Relaxed surfaces of VTe3 (Cmcm)

Miller indices refer to the conventional cell with roughly a = 3.6 Å, b = 13.5 Å, c = 8.5 Å. A slab's termination, or an adsorbate's site, needn't be the most stable one. Unless it was free, the lattice is the bulk crystal's, which may come from another functional.

A (010) slab with OH added as an adsorbate (1 H, 1 O, 48 Te and 16 V atoms), relaxed in RPBE with the first 44 atoms held:
66
Lattice="7.0951 0 0 0 16.8338 0 0 0 25.7499" pbc="T T F"
Te 0 6.186 4.734
Te 3.548 6.186 4.734
Te 0 14.603 4.734
Te 3.548 14.603 4.734
Te 1.774 0.416 5.55
Te 5.321 0.416 5.55
Te 1.774 3.54 5.55
Te 5.321 3.54 5.55
Te 1.774 8.833 5.55
Te 5.321 8.833 5.55
Te 1.774 11.957 5.55
Te 5.321 11.957 5.55
V 1.774 6.186 6.779
V 5.321 6.186 6.779
V 1.774 14.603 6.779
V 5.321 14.603 6.779
V 0 1.978 7.111
V 3.548 1.978 7.111
V 0 10.395 7.111
V 3.548 10.395 7.111
Te 0 4.625 8.337
Te 3.548 4.625 8.337
Te 0 7.749 8.336
Te 3.548 7.749 8.336
Te 0 13.042 8.337
Te 3.548 13.042 8.337
Te 0 16.166 8.336
Te 3.548 16.166 8.336
Te 1.774 1.979 9.155
Te 5.321 1.979 9.155
Te 1.774 10.396 9.155
Te 5.321 10.396 9.155
Te 1.774 6.356 14.094
Te 5.321 6.356 14.094
Te 1.774 14.773 14.094
Te 5.321 14.773 14.094
Te 0 0.586 14.913
Te 3.548 0.586 14.913
Te 0 3.711 14.913
Te 3.548 3.711 14.913
Te 0 9.003 14.913
Te 3.548 9.003 14.913
Te 0 12.128 14.913
Te 3.548 12.128 14.913
V 0 6.339 16.14
V 3.548 6.339 16.14
V 0.026 14.792 16.137
V 3.521 14.793 16.143
V 1.773 2.144 16.468
V 5.321 2.143 16.461
V 1.775 10.546 16.495
V 5.321 10.526 16.527
Te 5.322 13.163 17.439
Te 1.774 4.775 17.7
Te 5.321 4.77 17.699
Te 1.776 7.878 17.708
Te 5.319 7.877 17.72
Te 1.777 13.191 17.749
Te 1.774 16.328 17.729
Te 5.319 16.379 17.703
Te 0.001 2.133 18.517
Te 3.546 2.131 18.517
Te 0.022 10.466 18.549
Te 3.526 10.468 18.547
O 5.25 13.49 19.465
H 6.175 13.499 19.777

A (010) slab (24 Te and 8 V atoms), relaxed in r2SCAN:
32
Lattice="3.5475 0 0 0 16.8338 0 0 0 25.6721" pbc="T T F"
Te 0 6.295 7.119
Te 0 14.712 7.119
Te 1.774 0.48 7.844
Te 1.774 8.897 7.844
Te 1.774 3.622 7.859
Te 1.774 12.039 7.859
V 1.774 6.267 9.13
V 1.774 14.684 9.13
V 0 2.075 9.439
V 0 10.492 9.439
Te 0 4.73 10.698
Te 0 7.838 10.707
Te 0 13.147 10.698
Te 0 16.254 10.707
Te 1.774 2.043 11.444
Te 1.774 10.46 11.444
Te 1.774 6.292 14.228
Te 1.774 14.709 14.228
Te 0 0.498 14.965
Te 0 3.605 14.974
Te 0 8.915 14.965
Te 0 12.022 14.974
V 0 6.261 16.234
V 0 14.677 16.234
V 1.774 2.068 16.542
V 1.774 10.485 16.542
Te 1.774 4.714 17.813
Te 1.774 7.855 17.828
Te 1.774 13.13 17.813
Te 1.774 16.272 17.828
Te 0 2.04 18.553
Te 0 10.457 18.553

A (010) slab with H added as an adsorbate (1 H, 48 Te and 16 V atoms, net moment 0.2 μB), relaxed in r2SCAN with the first 32 atoms held:
65
Lattice="7.0951 0 0 0 16.8338 0 0 0 25.6721" pbc="T T F"
Te 0 6.295 5.869
Te 3.548 6.295 5.869
Te 0 14.712 5.869
Te 3.548 14.712 5.869
Te 1.774 0.48 6.594
Te 5.321 0.48 6.594
Te 1.774 3.622 6.609
Te 5.321 3.622 6.609
Te 1.774 8.897 6.594
Te 5.321 8.897 6.594
Te 1.774 12.039 6.609
Te 5.321 12.039 6.609
V 1.774 6.267 7.88
V 5.321 6.267 7.88
V 1.774 14.684 7.88
V 5.321 14.684 7.88
V 0 2.075 8.189
V 3.548 2.075 8.189
V 0 10.492 8.189
V 3.548 10.492 8.189
Te 0 4.73 9.448
Te 3.548 4.73 9.448
Te 0 13.147 9.448
Te 3.548 13.147 9.448
Te 0 7.838 9.457
Te 3.548 7.838 9.457
Te 0 16.254 9.457
Te 3.548 16.254 9.457
Te 1.774 2.043 10.194
Te 5.321 2.043 10.194
Te 1.774 10.46 10.194
Te 5.321 10.46 10.194
Te 1.771 6.322 12.999
Te 5.318 6.352 12.998
Te 5.318 14.739 12.952
Te 1.77 14.795 13.038
Te 3.549 0.524 13.723
Te 7.086 0.525 13.724
Te 3.546 3.634 13.747
Te 7.09 3.634 13.746
Te 3.542 8.919 13.745
Te 7.094 8.919 13.745
Te 3.566 12.032 13.7
Te 7.071 12.033 13.702
V 0 6.257 15.013
V 3.542 6.257 15.013
V 3.629 14.71 15.004
V 7.006 14.71 15.006
V 1.77 2.087 15.299
V 5.318 2.094 15.331
V 5.318 10.504 15.309
V 1.771 10.486 15.356
Te 1.77 13.102 16.316
Te 1.77 4.702 16.596
Te 5.318 4.718 16.613
Te 1.771 7.832 16.627
Te 5.319 7.831 16.614
Te 5.316 13.128 16.629
Te 5.317 16.279 16.627
Te 1.771 16.356 16.585
Te 0.002 2.042 17.336
Te 3.538 2.043 17.336
Te 3.567 10.379 17.348
Te 7.07 10.38 17.348
H 1.78 13.34 17.986

A (010) slab with H added as an adsorbate (1 H, 48 Te and 16 V atoms, net moment 0.1 μB), relaxed in r2SCAN with the first 32 atoms held:
65
Lattice="7.0951 0 0 0 16.8338 0 0 0 25.6721" pbc="T T F"
Te 0 6.295 5.869
Te 3.548 6.295 5.869
Te 0 14.712 5.869
Te 3.548 14.712 5.869
Te 1.774 0.48 6.594
Te 5.321 0.48 6.594
Te 1.774 3.622 6.609
Te 5.321 3.622 6.609
Te 1.774 8.897 6.594
Te 5.321 8.897 6.594
Te 1.774 12.039 6.609
Te 5.321 12.039 6.609
V 1.774 6.267 7.88
V 5.321 6.267 7.88
V 1.774 14.684 7.88
V 5.321 14.684 7.88
V 0 2.075 8.189
V 3.548 2.075 8.189
V 0 10.492 8.189
V 3.548 10.492 8.189
Te 0 4.73 9.448
Te 3.548 4.73 9.448
Te 0 13.147 9.448
Te 3.548 13.147 9.448
Te 0 7.838 9.457
Te 3.548 7.838 9.457
Te 0 16.254 9.457
Te 3.548 16.254 9.457
Te 1.774 2.043 10.194
Te 5.321 2.043 10.194
Te 1.774 10.46 10.194
Te 5.321 10.46 10.194
Te 1.77 6.275 12.938
Te 5.325 6.275 12.938
Te 1.788 14.742 12.96
Te 5.307 14.742 12.96
Te 3.547 0.493 13.739
Te 3.547 3.58 13.746
Te 0 8.883 13.669
Te 3.547 8.89 13.661
Te 0 12.007 13.677
Te 3.547 12.033 13.684
Te 0 0.477 13.811
Te 0 3.601 13.761
V 0 6.228 14.959
V 3.547 6.24 14.951
V 0 14.617 14.952
V 3.547 14.639 14.998
V 1.768 10.46 15.233
V 5.327 10.46 15.233
V 1.774 2.062 15.386
V 5.321 2.062 15.386
Te 1.813 4.734 16.51
Te 5.282 4.734 16.51
Te 1.774 7.843 16.533
Te 5.321 7.843 16.534
Te 1.773 13.061 16.542
Te 5.322 13.061 16.541
Te 1.816 16.149 16.563
Te 5.28 16.149 16.563
Te 0 10.385 17.259
Te 3.548 10.401 17.258
Te 3.547 1.923 17.385
Te 0 1.903 17.503
H 7.093 3.493 18.11

A (010) slab with H added as an adsorbate (1 H, 48 Te and 16 V atoms, net moment 0.3 μB), relaxed in r2SCAN with the first 32 atoms held:
65
Lattice="7.0951 0 0 0 16.8338 0 0 0 25.6721" pbc="T T F"
Te 0 6.295 5.869
Te 3.548 6.295 5.869
Te 0 14.712 5.869
Te 3.548 14.712 5.869
Te 1.774 0.48 6.594
Te 5.321 0.48 6.594
Te 1.774 3.622 6.609
Te 5.321 3.622 6.609
Te 1.774 8.897 6.594
Te 5.321 8.897 6.594
Te 1.774 12.039 6.609
Te 5.321 12.039 6.609
V 1.774 6.267 7.88
V 5.321 6.267 7.88
V 1.774 14.684 7.88
V 5.321 14.684 7.88
V 0 2.075 8.189
V 3.548 2.075 8.189
V 0 10.492 8.189
V 3.548 10.492 8.189
Te 0 4.73 9.448
Te 3.548 4.73 9.448
Te 0 13.147 9.448
Te 3.548 13.147 9.448
Te 0 7.838 9.457
Te 3.548 7.838 9.457
Te 0 16.254 9.457
Te 3.548 16.254 9.457
Te 1.774 2.043 10.194
Te 5.321 2.043 10.194
Te 1.774 10.46 10.194
Te 5.321 10.46 10.194
Te 1.771 6.285 12.982
Te 5.324 6.285 12.982
Te 1.782 14.729 12.987
Te 5.313 14.729 12.987
Te 0 0.469 13.736
Te 3.548 0.495 13.685
Te 0 3.6 13.73
Te 3.548 3.597 13.745
Te 0 8.882 13.719
Te 3.548 8.904 13.712
Te 0 11.991 13.712
Te 3.548 12.016 13.707
V 0 6.225 15.004
V 3.548 6.228 14.988
V 0 14.623 14.96
V 3.548 14.654 15.011
V 1.762 2.046 15.321
V 5.333 2.046 15.321
V 1.778 10.475 15.283
V 5.317 10.475 15.283
Te 1.778 13.074 16.55
Te 5.317 13.074 16.55
H 0 15.632 16.475
Te 1.767 4.699 16.583
Te 5.328 4.699 16.583
Te 1.776 7.835 16.579
Te 5.319 7.835 16.579
Te 1.899 16.328 16.666
Te 5.196 16.328 16.666
Te 3.548 2.023 17.347
Te 0 10.392 17.301
Te 3.548 10.415 17.304
Te 0 2.031 17.351

A (010) slab (48 Te and 16 V atoms), relaxed in r2SCAN with the first 32 atoms held:
64
Lattice="7.0951 0 0 0 16.8338 0 0 0 25.6721" pbc="T T F"
Te 0 6.295 5.869
Te 3.548 6.295 5.869
Te 0 14.712 5.869
Te 3.548 14.712 5.869
Te 1.774 0.48 6.594
Te 5.321 0.48 6.594
Te 1.774 3.622 6.609
Te 5.321 3.622 6.609
Te 1.774 8.897 6.594
Te 5.321 8.897 6.594
Te 1.774 12.039 6.609
Te 5.321 12.039 6.609
V 1.774 6.267 7.88
V 5.321 6.267 7.88
V 1.774 14.684 7.88
V 5.321 14.684 7.88
V 0 2.075 8.189
V 3.548 2.075 8.189
V 0 10.492 8.189
V 3.548 10.492 8.189
Te 0 4.73 9.448
Te 3.548 4.73 9.448
Te 0 13.147 9.448
Te 3.548 13.147 9.448
Te 0 7.838 9.457
Te 3.548 7.838 9.457
Te 0 16.254 9.457
Te 3.548 16.254 9.457
Te 1.774 2.043 10.194
Te 5.321 2.043 10.194
Te 1.774 10.46 10.194
Te 5.321 10.46 10.194
Te 1.775 6.311 12.98
Te 5.322 6.341 12.98
Te 5.322 14.73 12.977
Te 1.774 14.753 12.984
Te 0.002 0.507 13.721
Te 3.548 0.507 13.721
Te 0.002 3.616 13.731
Te 3.548 3.616 13.731
Te 0.001 8.92 13.72
Te 3.548 8.92 13.72
Te 0.002 12.034 13.731
Te 3.547 12.034 13.731
V 0.002 6.252 14.992
V 3.547 6.252 14.992
V 3.553 14.669 14.99
V 7.091 14.669 14.99
V 1.775 2.076 15.285
V 5.322 2.075 15.311
V 1.774 10.496 15.306
V 5.322 10.492 15.285
Te 1.775 4.698 16.578
Te 5.322 4.708 16.573
Te 1.775 7.836 16.586
Te 5.322 7.855 16.588
Te 1.774 13.124 16.579
Te 5.322 13.114 16.574
Te 5.322 16.249 16.587
Te 1.775 16.281 16.587
Te 0.008 2.004 17.315
Te 3.542 2.004 17.315
Te 3.555 10.421 17.314
Te 7.088 10.421 17.314
